Relaxed structures: amorphous Ge27Sb26Se28S19

A learned potential made each cell by melting and quenching, and DFT then relaxed it at 0 K.

A cell of the glass, with its volume free (27 Ge, 19 S, 26 Sb and 28 Se atoms), relaxed in r2SCAN+rVV10:
100
Lattice="14.0336 0 0 0 14.0336 0 0 0 14.0336" pbc="T T T"
Ge 5.262 9.805 0.138
S 3.053 13.099 0.29
Se 10.814 5.535 0.351
Sb 4.719 6.222 0.638
Sb 13.449 10.462 0.631
Ge 2.993 10.834 0.586
Sb 10.695 0.466 0.731
Se 13.269 2.594 0.787
S 9.075 12.671 0.823
Ge 5.307 13.835 0.878
Se 13.637 13.022 0.992
Se 7.293 5.853 1.115
S 4.363 1.817 1.603
Ge 12.58 4.693 1.724
Ge 9.009 9.17 1.662
Ge 7.208 3.469 1.846
Se 2.305 4.466 2.017
Sb 0.583 6.451 2.243
Ge 6.584 9.452 2.244
Ge 1.708 13.197 2.418
Sb 10.371 11.296 2.489
Se 2.176 10.739 2.786
S 6.443 11.511 3.101
Ge 9.539 3.348 3.31
Se 10.361 0.923 3.4
Sb 9.858 7.337 3.371
S 3.22 7.407 3.489
Se 12.104 8.747 3.591
S 5.476 4.08 3.733
S 11.621 4.244 3.719
Ge 4.864 1.928 3.761
S 6.773 0.773 4.166
Sb 12.968 1.193 4.17
Sb 6.118 7.746 4.298
Sb 8.397 11.593 4.581
Se 13.22 12.683 4.814
Se 0.158 5.944 4.894
Ge 1.77 3.052 4.958
S 3.24 1.224 5.057
Ge 2.421 6.588 5.332
Sb 8.543 8.839 5.463
Se 8.864 3.737 5.602
Ge 7.47 1.863 6.022
Ge 5.62 4.731 6.031
Se 4.09 11.589 5.958
Sb 12.734 8.349 6.108
Ge 4.737 9.253 6.133
Se 0.861 9.774 6.118
S 3.175 4.613 6.193
S 12.481 1.866 6.484
S 11.263 10.478 6.956
Ge 0.629 2.228 7.142
Se 8.737 0.198 7.186
S 5.745 2.627 7.153
Sb 12.244 12.749 7.22
Sb 2.584 8.133 7.465
Se 8.649 6.599 7.938
Se 6.408 9.797 7.91
Sb 2.178 0.182 8.127
Ge 4.651 11.445 8.274
Sb 0.597 11.819 8.7
Se 10.412 3.492 8.797
Sb 5.075 6.484 9.039
Ge 10.515 9.462 9.117
Ge 9.337 1.417 9.161
Ge 0.486 3.758 9.157
Sb 13.884 6.393 9.226
Sb 7.478 4.676 9.275
Se 5.608 13.308 9.346
Ge 12.782 0.765 9.676
Se 2.826 3.522 9.692
Se 8.898 11.106 10.027
Sb 3.13 10.169 10.092
Ge 9.142 7.366 10.162
Ge 5.596 8.814 10.18
S 7.512 1.875 10.386
Se 10.6 0.02 10.589
Se 12.536 9.813 10.574
Se 11.665 6.144 10.71
Ge 3.457 5.519 10.873
Sb 2.021 0.604 10.962
Se 13.333 2.816 11.092
Se 13.968 12.977 11.059
Ge 10.853 3.75 11.28
S 8.277 5.577 11.412
Ge 7.749 9.537 11.449
Sb 4.136 12.692 11.443
Sb 1.454 7.165 11.537
Sb 7.863 0.3 12.25
Sb 11.402 11.082 12.558
Se 5.392 0.985 12.69
Se 4.454 4.419 12.774
S 4.926 7.989 12.881
S 6.558 11.087 12.854
Ge 12.123 7.154 13.085
S 0.449 5.639 13.215
Sb 9.775 8.763 13.169
S 1.402 10.199 13.156
Se 8.927 2.16 13.788
Sb 1.551 3.381 13.818

A cell of the glass, with its volume free (27 Ge, 19 S, 26 Sb and 28 Se atoms), relaxed in r2SCAN+rVV10:
100
Lattice="14.0472 0 0 0 14.0472 0 0 0 14.0472" pbc="T T T"
Se 6.899 0.331 0.062
Ge 0.668 1.248 0.433
Ge 10.135 1.166 0.691
Ge 8.038 2.43 0.733
Sb 12.379 9.364 0.701
Se 6.585 6.021 0.913
Se 0.934 9.119 0.882
Se 5.161 9.643 0.946
Se 9.114 9.094 1.139
Sb 8.137 12.034 1.179
Se 12.052 2.353 1.383
Ge 6.91 8.251 1.617
Sb 0.179 12.873 1.674
S 10.171 13.268 1.841
Sb 3.946 2.622 1.929
Ge 0.953 5.321 2.062
Sb 4.194 13.821 2.425
Se 3.239 6.322 2.539
Se 9.375 4.975 2.886
Sb 1.271 2.811 2.974
Ge 7.74 3.221 3.162
S 13.361 6.262 3.304
Ge 11.016 3.305 3.476
Ge 9.589 8.723 3.672
Se 3.692 10.22 3.723
S 7.108 8.231 3.878
Sb 5.311 3.913 4.125
Se 6.243 13.912 4.085
Sb 6.317 10.791 4.18
S 9.315 11.052 4.245
Sb 1.964 13.823 4.289
Se 12.115 13.78 4.413
Sb 9.303 1.56 4.582
Sb 2.323 7.724 4.565
Ge 12.854 4.465 4.682
Se 0.304 10.155 4.852
Ge 5.327 1.616 5.531
Ge 10.891 12.067 5.589
Ge 0.941 3.45 5.665
Sb 2.456 11.386 5.737
S 1.238 5.817 6.148
Ge 13.563 0.648 6.162
Se 3.269 0.849 6.326
Se 7.4 5.14 6.282
Se 4.311 7.596 6.311
Ge 12.657 10.635 6.516
Sb 11.292 5.457 6.615
Se 6 10.754 6.669
Sb 9.312 3.373 6.894
Sb 9.275 8.31 7.118
Ge 3.041 5.988 7.485
Se 6.54 1.622 7.6
S 3.838 3.923 7.614
Sb 9.46 13.138 7.574
Se 11.789 1.703 7.714
Ge 8.202 10.73 7.734
Se 13.603 12.57 7.701
Ge 11.444 9.44 8.329
Sb 6.196 4.096 8.376
Sb 12.927 3.917 8.477
S 4.685 12.763 8.851
S 12.653 7.6 8.977
Se 1.609 10.524 9.059
Se 1.729 0.646 9.334
Se 8.882 7.22 9.456
Sb 11.741 13.265 9.479
Se 2.283 6.745 9.578
Sb 3.624 8.95 9.652
S 7.456 10.411 9.848
Ge 6.257 12.239 10.289
S 7.733 13.998 10.327
Ge 11.06 6.889 10.398
Ge 2.889 12.65 10.367
S 9.275 3.425 10.594
Se 11.851 10.82 10.636
Ge 11.335 4.408 10.686
Ge 0.208 9.784 11.056
S 5.355 6.222 11.331
Ge 1.543 1.525 11.466
Se 2.135 3.866 11.506
S 6.015 2.696 11.659
S 3.191 9.138 12.051
S 13.835 6.576 12.198
S 0.485 11.87 12.206
S 13.551 1.323 12.318
Se 5.328 11.956 12.418
Ge 8.476 13.662 12.365
S 10.37 0.768 12.525
Ge 7.932 3.696 12.456
Sb 7.496 6.371 12.527
Ge 5.525 9.454 12.487
Sb 4.459 4.32 12.691
Ge 11.81 7.627 12.725
S 8.881 11.543 12.931
Se 2.984 0.475 13.071
Sb 12.728 4.339 13.054
Sb 12.362 11.994 13.461
Se 10.795 5.854 14.032
Sb 1.688 6.802 13.97
Sb 2.254 12.008 14.001

A cell of the glass, with its volume free (27 Ge, 19 S, 26 Sb and 28 Se atoms), relaxed in r2SCAN+rVV10:
100
Lattice="14.1742 0 0 0 14.1742 0 0 0 14.1742" pbc="T T T"
Sb 3.606 6.263 0
Sb 7.936 5.787 0.171
Ge 2.654 11.64 0.257
S 10.475 13.125 0.284
S 5.969 7.476 0.436
Ge 4.525 13.959 0.602
S 1.166 4.328 0.921
S 3.688 9.767 0.939
S 12.436 1.922 1.023
Ge 13.403 9.789 1.077
Se 0.468 7.744 1.248
Sb 8.413 13.875 1.388
Ge 2.979 3.154 1.502
S 4.621 4.66 1.614
S 2.552 13.157 1.822
Sb 13.772 13.699 2.219
Se 8.21 5.533 2.656
S 8.323 11.709 2.81
Se 6.249 1.603 2.943
Se 12.675 4.984 2.973
Se 13.885 11.101 3.023
Ge 9.34 7.72 3.071
Ge 4.164 10.029 3.099
Se 9.699 1.01 3.316
Sb 10.746 10.945 3.348
Ge 14.154 6.804 3.39
S 5.341 8.201 3.579
Se 5.108 12.228 3.561
Se 2.486 2.271 3.667
Ge 11.209 6.511 4.207
Sb 11.564 13.578 4.184
Se 1.954 5.911 4.367
Ge 4.693 2.409 4.519
S 2.467 9.801 4.546
S 12.899 8.03 4.758
Ge 7.32 11.945 5.017
Sb 7.572 0.632 5.136
S 9.165 3.942 5.316
Ge 3.635 12.95 5.432
Sb 1.042 13.535 5.402
Se 5.454 4.423 5.483
Se 8.561 8.162 5.507
Sb 3.945 8.111 5.618
Sb 12.943 3.463 5.742
Ge 9.574 10.428 5.822
Se 4.837 0.736 6.276
Ge 10.83 5.169 6.257
Sb 0.3 11.002 6.489
S 5.477 9.889 6.667
Sb 0.9 5.182 6.76
Sb 7.469 3.324 6.938
Ge 4.097 11.505 7.387
Ge 9.749 7.107 7.539
Sb 12.283 12.677 7.514
Ge 1.163 0.931 7.648
Sb 2.717 3.089 7.564
Sb 9.336 13.966 7.712
Se 13.031 1.703 7.845
Sb 11.205 10.039 8.042
Se 7.643 5.855 8.22
S 9.991 3.207 8.808
Sb 1.98 10.774 8.784
Se 5.479 12.865 8.818
S 3.587 6.307 8.878
Ge 9.322 11.678 9.041
Sb 5.253 8.068 9.529
Sb 6.826 10.811 9.527
Se 11.949 6.466 9.695
Ge 9.964 1.159 9.824
Sb 1.658 13.466 9.791
Se 0.818 4.055 9.947
Sb 8.87 4.785 10.334
Sb 13.098 12.705 10.358
Ge 10.759 8.457 10.564
Ge 2.462 5.663 10.682
Sb 12.421 1.256 10.93
Se 6.836 3.238 10.856
Ge 13.57 5.615 11.225
Se 7.317 7.552 11.161
S 9.823 12.073 11.275
Ge 8.271 1.504 11.616
Se 4.053 9.051 11.705
Se 1.093 7.274 11.763
Ge 7.632 11.937 11.779
Se 4.124 4.789 12.147
S 12.382 9.115 12.112
Se 6.632 14.065 12.201
Sb 1.23 0.97 12.611
Ge 6.146 8.795 12.781
S 3.781 12.67 12.853
Se 12.408 4.562 13.037
Se 0.581 10.95 13.435
Ge 11.23 0.901 13.478
Se 10.042 7.17 13.622
Ge 13.62 13.241 13.618
Se 9.235 2.314 13.674
Ge 13.992 2.956 13.829
Se 7.25 10.647 13.773
S 3.391 1.761 13.945
Sb 10.876 9.691 13.934

A cell of the glass, with its volume free (27 Ge, 19 S, 26 Sb and 28 Se atoms), relaxed in r2SCAN+rVV10:
100
Lattice="14.0168 0 0 0 14.0168 0 0 0 14.0168" pbc="T T T"
Ge 6.754 12.652 0.276
Se 2.861 4.416 0.5
Sb 2.319 6.927 0.502
Ge 4.938 10.888 0.646
Sb 1.902 13.182 0.673
S 6.733 5.781 0.805
Ge 12.472 6.239 0.828
Sb 9.161 9.305 0.796
Sb 12.535 3.632 1.023
Sb 10.801 12.635 1.126
S 11.375 10.276 1.485
Ge 5.975 7.665 1.818
S 0.256 7.088 1.913
S 7.7 13.902 1.911
Sb 1.189 10.735 2.014
Se 10.529 6.954 2.058
Se 5.418 2.483 2.334
Se 8.997 3.201 2.402
Se 3.92 13.328 2.45
Se 1.627 2.064 2.487
Ge 6.851 4.309 2.483
Ge 3.483 3.904 2.794
Se 3.778 7.561 2.754
Se 12.654 13.917 2.848
Ge 3.842 10.673 2.976
Sb 7.381 9.565 3.164
Ge 7.253 12.853 3.934
Ge 1.158 4.172 4.034
S 9.615 12.211 4.022
Ge 10.584 0.481 4.169
Sb 9.613 5.281 4.198
Sb 0.163 12.228 4.239
Sb 2.289 0.268 4.307
Se 6.913 5.542 4.484
Se 12.559 4.963 4.642
Sb 9.276 8.273 4.888
Se 7.655 1.035 5.201
S 13.201 8.628 5.626
S 4.383 2.406 5.749
S 0.844 2.637 5.792
S 1.763 6.23 5.983
Sb 10.298 10.8 5.96
Se 4.92 12.552 5.991
Ge 13.524 6.497 6.166
Se 2.256 10.341 6.24
Se 5.347 8.387 6.331
Se 11.438 0.349 6.439
Ge 5.696 0.74 6.48
Se 9.597 3.847 6.811
Ge 7.646 8.69 6.934
Ge 12.276 3.527 6.992
Ge 2.615 2.204 7.124
S 8.207 10.887 7.314
Ge 0.259 9.658 7.39
Ge 9.461 1.393 7.483
Sb 1.356 13.903 7.692
Sb 3.404 11.886 8.033
S 5.812 4.981 8.125
Ge 4.659 6.933 8.101
Ge 2.306 6.186 8.178
Se 12.733 5.807 8.259
Sb 12.53 11.623 8.329
S 5.848 1.145 8.647
Se 8.177 7.463 8.912
Ge 2.379 3.786 8.974
Se 11.574 9.226 8.992
Ge 1.123 8.081 9.205
S 10.956 2.359 9.311
Sb 7.784 13.682 9.279
Ge 9.925 4.497 9.4
S 0.357 3.017 9.514
Ge 5.578 4.575 10.306
Sb 5.162 8.358 10.255
S 2.798 9.193 10.275
Sb 9.327 9.398 10.264
Se 0.238 11.694 10.331
S 10.725 12.912 10.262
Sb 0.897 0.69 10.406
Se 6.271 11.878 10.491
Se 3.736 3.17 10.844
Se 7.699 3.706 11.075
Sb 4.274 13.387 11.146
Sb 11.861 0.821 11.169
Ge 13.845 7.565 11.281
Ge 7.75 1.287 11.486
S 11.543 4.666 11.585
S 5.22 6.34 11.636
S 9.735 7.65 12.034
Sb 12.421 10.836 12.035
Se 1.022 5.628 12.086
Ge 13.494 3.606 12.407
Ge 11.797 6.794 12.362
Sb 3.11 11.368 12.79
Se 0.174 9.201 13.037
Sb 5.705 0.846 13.126
Sb 9.777 1.231 13.213
Se 8.718 11.583 13.287
Se 12.911 12.954 13.448
Se 6.004 8.912 13.754
Sb 9.908 4.019 13.954

A cell of the glass, with its volume free (27 Ge, 19 S, 26 Sb and 28 Se atoms), relaxed in r2SCAN+rVV10:
100
Lattice="14.1434 0 0 0 14.1434 0 0 0 14.1434" pbc="T T T"
S 6.557 4.438 -0.001
Ge 11.582 4.81 0.061
Se 8.56 0.958 0.281
Ge 8.456 3.343 0.335
Se 5.211 8.982 0.447
Ge 0.348 10.532 0.525
Ge 4.378 11.166 0.703
Sb 3.095 6.099 0.954
S 10.708 6.651 1.104
Sb 0.292 6.922 1.066
Se 5.165 1.336 1.342
Ge 1.896 3.689 1.413
Sb 12.427 2.784 1.563
Sb 7.275 9.968 1.938
Se 10.394 10.62 1.855
Se 2.366 11.258 1.948
Se 6.004 12.279 2.004
Sb 2.708 1.285 2.298
Sb 11.785 12.789 2.311
S 9.171 3.57 2.476
Se 7.413 6.806 2.734
Ge 9.535 5.761 2.761
Sb 14.09 4.691 2.966
Sb 3.139 8.638 3.35
Sb 11.874 9.072 3.463
Se 13.477 11.152 3.533
Sb 5.728 3.079 3.58
S 0.094 0.138 4.017
Se 4.101 6.2 4.315
S 10.528 13.519 4.299
Se 0.808 8.37 4.423
S 6.834 9.979 4.372
Se 7.04 1.007 4.503
Se 3.475 2.214 4.6
Se 10.748 5.84 4.809
Ge 7.492 7.886 4.873
Ge 12.34 0.273 5.227
Se 11.915 2.575 5.403
Ge 0.202 3.175 5.549
Ge 0.763 12.466 5.457
Ge 1.784 6.346 5.699
S 10.958 9.539 5.71
Ge 8.581 2.723 5.849
S 6.706 4.299 5.876
Ge 5.418 7.259 6.049
Ge 9.704 7.68 5.952
Sb 4.057 9.555 6.22
Ge 5.683 1.041 6.728
S 5.822 12.829 6.891
Se 13.012 12.998 7.011
Se 3.358 4.093 7.255
Se 13.792 5.044 7.271
S 2.574 7.904 7.444
Se 2.525 0.002 7.522
Ge 5.473 5.275 7.592
S 7.962 1.364 7.717
Sb 0.507 1.603 8.021
Se 9.938 4.314 8.133
S 8.06 9.635 8.055
Sb 0.714 9.612 8.234
Ge 12.005 2.965 8.338
Sb 8.553 7.237 8.351
Ge 5.793 9.818 8.493
S 11.076 0.711 9.04
Sb 1.436 4.213 9.06
Ge 5.78 12.326 9.069
Ge 8.341 2.977 9.328
Se 2.822 10.689 9.472
Ge 3.347 13.143 9.558
Se 0.15 7.679 9.845
Sb 10.908 11.592 9.946
Se 5.324 8.043 10.046
Sb 4.613 2.564 10.103
Sb 6.448 4.746 10.067
Se 10.454 7.198 10.086
Sb 8.157 12.955 10.234
S 13.57 11.152 10.295
Sb 13.166 0.85 10.497
Ge 9.434 1.156 10.654
S 12.608 3.227 10.655
S 2.223 0.332 11.014
Ge 10.241 9.289 11.173
Ge 13.82 9.295 11.512
Ge 3.85 9.363 11.583
Se 6.076 1.318 11.914
Ge 3.042 3.679 12.219
Se 8.195 9.402 12.366
Se 3.532 6.078 12.502
Sb 13.697 5.56 12.795
S 4.074 12.023 12.781
Sb 10.942 12.323 12.82
S 9.802 4.186 12.905
Se 11.944 8.831 12.86
S 1.431 9.258 12.895
Sb 8.043 11.955 12.908
Sb 10.769 1.076 12.968
Sb 2.402 13.813 13.388
Ge 5.084 2.807 13.506
Sb 0.383 2.873 13.541
Se 0.046 12.798 13.588

A cell of the glass, with its volume free (27 Ge, 19 S, 26 Sb and 28 Se atoms), relaxed in r2SCAN+rVV10:
100
Lattice="14.05 0 0 0 14.05 0 0 0 14.05" pbc="T T T"
Se 3.283 12.825 0.241
S 2.159 2.439 0.284
Se 6.67 6.705 0.281
S 3.194 8.111 0.279
Sb 3.432 4.586 0.492
Sb 7.886 1.042 0.839
Ge 8.893 8.261 0.826
Se 13.684 6.729 0.851
Ge 3.781 1.019 0.951
Se 13.234 0.578 1.052
S 0.366 10.787 1.286
Se 7.503 11.835 1.421
Sb 8.029 3.783 1.669
Ge 11.572 13.064 1.819
S 11.278 9.516 1.927
Sb 5.492 10.214 2.276
Ge 2.271 11.572 2.339
Sb 10.792 3.195 2.4
Se 9.577 6.472 2.436
Ge 10.207 0.676 3.117
Ge 2.695 4.624 3.066
Se 3.975 0.755 3.267
Ge 13.867 1.003 3.329
Sb 0.134 3.75 3.286
Sb 12.985 11.203 3.28
S 6.613 8.294 3.431
Ge 10.952 8.026 3.607
Se 2.957 8.844 3.604
Sb 7.56 0.501 3.725
Ge 4.44 3.049 3.989
Se 13.039 7.089 4.082
Se 0.972 13.01 4.051
Sb 7.163 3.325 4.345
Se 5.851 11.531 4.521
Se 9.542 11.661 4.56
S 11.911 0.642 4.711
S 10.39 4.011 4.69
Sb 2.706 6.586 4.99
Ge 6.307 9.343 5.382
Ge 9.896 9.488 5.374
Ge 3.176 10.551 5.463
S 5.007 5.828 5.605
Ge 11.609 12.345 5.91
Sb 0.484 4.24 6.07
Ge 3.988 2.476 6.381
S 8.13 8.595 6.513
Sb 11.793 3.215 6.609
Se 0.863 9.704 6.602
Se 1.864 1.242 6.713
Sb 13.24 6.746 6.688
S 5.435 0.788 6.77
S 4.623 9.151 6.801
Se 9.047 1.117 6.884
S 11.333 9.693 7.169
Se 11.06 5.543 7.578
Sb 4.667 4.715 7.802
Sb 0.13 12.002 7.825
Se 7.204 4.086 7.881
S 8.478 11.827 8.149
S 2.255 6.564 8.218
Sb 2.983 12.366 8.175
Sb 10.398 13.458 8.273
Sb 7.033 1.573 8.501
Ge 1.657 8.592 8.648
Ge 1.35 1.893 8.942
Sb 9.577 9.776 8.938
Ge 5.958 12.068 8.893
Ge 6.232 7.511 9.218
S 0.214 3.787 9.3
Se 13.628 8.279 9.824
Se 13.913 0.272 9.871
Ge 3.041 10.272 9.872
Se 10.782 2.359 9.998
Ge 5.521 9.821 10.023
Se 3.36 2.094 10.143
Ge 13.589 10.637 10.104
Ge 10.185 4.811 10.264
Ge 3.355 13.748 10.451
Sb 4.16 6.586 10.749
Se 11.295 10.847 10.832
S 7.902 7.337 10.88
Se 5.603 13.314 11.035
Sb 12.995 2.747 11.185
Se 5.46 4.441 11.495
S 12.316 5.32 11.475
Se 8.586 13.159 11.799
Sb 1.379 10.637 12.006
Ge 11.029 13.237 11.992
Ge 7.323 5.675 12.225
Sb 1.459 13.473 12.345
Se 5.627 10.257 12.511
Se 9.015 4.091 12.589
Ge 5.005 7.935 12.956
Sb 1.683 6.499 13.143
S 10.445 7.687 13.098
Sb 8.368 10.964 13.212
Se 5.642 1.698 13.74
Sb 11.302 5.482 13.775
Ge 12.6 8.89 14.038
S 10.988 11.914 14.002
